Relaxed surfaces of HgAsZn2I3 (Pmm2)

Miller indices refer to the conventional cell with roughly a = 4.4 Å, b = 8.4 Å, c = 6.2 Å. A slab's termination, or an adsorbate's site, needn't be the most stable one. Unless it was free, the lattice is the bulk crystal's, which may come from another functional.

A (100) slab (4 As, 4 Hg, 12 I and 8 Zn atoms), relaxed in r2SCAN+rVV10 with the first 14 atoms held:
28
Lattice="6.1875 0 0 0 8.4213 0 0 0 29.7914" pbc="T T F"
As 4.927 0 11.572
Zn 3.651 2.013 11.572
I 5.125 4.211 11.572
Zn 3.651 6.408 11.572
Hg 6.072 0 13.788
I 2.073 2.224 13.788
I 2.073 6.197 13.788
As 4.927 0 16.004
Zn 3.651 2.013 16.004
I 5.125 4.211 16.004
Zn 3.651 6.408 16.004
Hg 6.072 0 18.22
I 2.073 2.224 18.22
I 2.073 6.197 18.22
I 4.2 4.211 6.442
As 5.075 0 6.71
Zn 3.766 1.813 7.52
Zn 3.766 6.608 7.52
Hg 5.667 0 9.172
I 2.002 2.196 9.458
I 2.002 6.225 9.458
As 4.838 0 20.424
Zn 3.671 2.098 20.442
I 5.232 4.211 20.372
Zn 3.671 6.323 20.442
Hg 0.641 0 21.887
I 2.224 2.229 22.634
I 2.224 6.192 22.634

A (010) slab (4 As, 4 Hg, 12 I and 8 Zn atoms), relaxed in r2SCAN+rVV10:
28
Lattice="6.1875 0 0 0 8.8637 0 0 0 31.1226" pbc="T T F"
I 5.103 2.216 7.027
I 2.068 4.506 8.98
I 2.068 8.789 8.98
Zn 3.816 2.216 9.141
Zn 3.274 6.648 9.87
Hg 6.086 0.067 11.196
Hg 6.086 4.365 11.196
As 4.829 2.216 11.294
As 5.056 6.648 11.404
Zn 3.631 2.216 13.352
Zn 3.766 6.648 13.418
I 2.106 4.461 13.53
I 2.106 8.835 13.53
I 5.175 2.216 15.489
I 5.175 6.648 15.634
I 2.106 0.029 17.593
I 2.106 4.403 17.593
Zn 3.766 2.216 17.705
Zn 3.631 6.648 17.771
As 5.056 2.216 19.719
As 4.829 6.648 19.829
Hg 6.086 4.499 19.927
Hg 6.086 8.797 19.927
Zn 3.274 2.216 21.252
Zn 3.816 6.648 21.982
I 2.068 0.075 22.143
I 2.068 4.357 22.143
I 5.103 6.648 24.095

A (100) slab (8 As, 8 Hg, 24 I and 16 Zn atoms), relaxed in r2SCAN+rVV10 with the first 34 atoms held:
56
Lattice="6.1875 0 0 0 16.8426 0 0 0 32.0073" pbc="T T F"
Hg 6.072 0 11.572
I 2.073 2.224 11.572
I 2.073 6.197 11.572
Hg 6.072 8.421 11.572
I 2.073 10.645 11.572
I 2.073 14.618 11.572
As 4.927 0 13.788
Zn 3.651 2.013 13.788
I 5.125 4.211 13.788
Zn 3.651 6.408 13.788
As 4.927 8.421 13.788
Zn 3.651 10.434 13.788
I 5.125 12.632 13.788
Zn 3.651 14.83 13.788
Hg 6.072 0 16.004
I 2.073 2.224 16.004
I 2.073 6.197 16.004
Hg 6.072 8.421 16.004
I 2.073 10.645 16.004
I 2.073 14.618 16.004
As 4.927 0 18.22
Zn 3.651 2.013 18.22
I 5.125 4.211 18.22
Zn 3.651 6.408 18.22
As 4.927 8.421 18.22
Zn 3.651 10.434 18.22
I 5.125 12.632 18.22
Zn 3.651 14.83 18.22
Hg 6.072 0 20.436
I 2.073 2.224 20.436
I 2.073 6.197 20.436
Hg 6.072 8.421 20.436
I 2.073 10.645 20.436
I 2.073 14.618 20.436
I 2.18 2.286 7.191
I 2.18 14.557 7.191
Hg 0.648 0 7.896
As 5.391 8.421 9.075
As 4.837 0 9.358
Zn 3.667 2.103 9.358
I 5.167 4.258 9.372
I 5.167 12.585 9.372
Zn 3.667 14.739 9.358
Zn 4.096 6.642 9.907
Zn 4.096 10.201 9.907
Zn 4.096 1.779 22.101
Zn 4.096 15.063 22.101
I 5.167 4.164 22.636
Zn 3.667 6.318 22.649
As 4.837 8.421 22.649
Zn 3.667 10.525 22.649
I 5.167 12.679 22.636
As 5.391 0 22.932
Hg 0.648 8.421 24.111
I 2.18 6.135 24.816
I 2.18 10.707 24.816

A (122) slab (5 As, 5 Hg, 15 I and 10 Zn atoms), relaxed in r2SCAN+rVV10 with the first 7 atoms held:
35
Lattice="10.45 0 0 3.6636 10.1699 0 0 0 23.4919" pbc="T T F"
Hg 10.519 7.771 11.486
As 11.196 10.154 11.769
I 4.022 4.991 11.907
I 7.43 7.552 11.875
Zn 13.574 10.074 11.911
I 11.015 2.398 11.998
Zn 6.666 4.936 12.006
As 11.297 2.427 6.737
I 7.827 7.558 7.189
I 7.537 0.032 7.576
I 4.221 5.01 7.551
Zn 2.937 2.735 7.87
Hg 0.363 0.434 8.093
Zn 10.13 7.81 8.082
Hg 10.595 4.014 8.593
I 4.049 1.192 9.64
As 11.165 6.267 9.556
I 7.504 3.76 9.673
Zn 3.077 6.058 9.694
Zn 6.733 1.229 9.892
I 4.327 8.582 9.906
I 3.823 1.069 13.87
Hg 7.013 1.326 13.87
As 7.452 3.814 13.955
Zn 9.814 3.784 13.974
I 3.97 8.742 14.001
I 10.964 6.231 14.214
Zn 6.594 8.638 14.378
Zn 2.76 2.748 15.501
Hg 7.001 5.636 15.61
Zn 9.454 7.956 15.736
I 10.754 2.414 16.114
I 11.09 9.883 16.281
I 3.943 4.693 16.461
As 7.255 7.92 16.558

A (001) slab (3 As, 3 Hg, 9 I and 6 Zn atoms), relaxed in r2SCAN+rVV10 with the first 7 atoms held:
21
Lattice="4.4318 0 0 0 8.4213 0 0 0 30.6537" pbc="T T F"
I 0 2.224 13.327
I 0 6.197 13.327
Zn 2.216 2.013 14.905
Zn 2.216 6.408 14.905
As 2.216 0 16.182
I 2.216 4.211 16.379
Hg 0 0 17.326
I 0 2.161 7.076
I 0 6.26 7.076
Zn 2.216 2.066 8.58
Zn 2.216 6.355 8.58
As 2.216 0 9.853
I 2.216 4.211 10.169
Hg 0 0 10.981
I 0 2.229 19.643
I 0 6.192 19.643
Zn 2.216 2.056 21.169
Zn 2.216 6.366 21.169
As 2.216 0 22.458
I 2.216 4.211 22.725
Hg 0 0 23.499
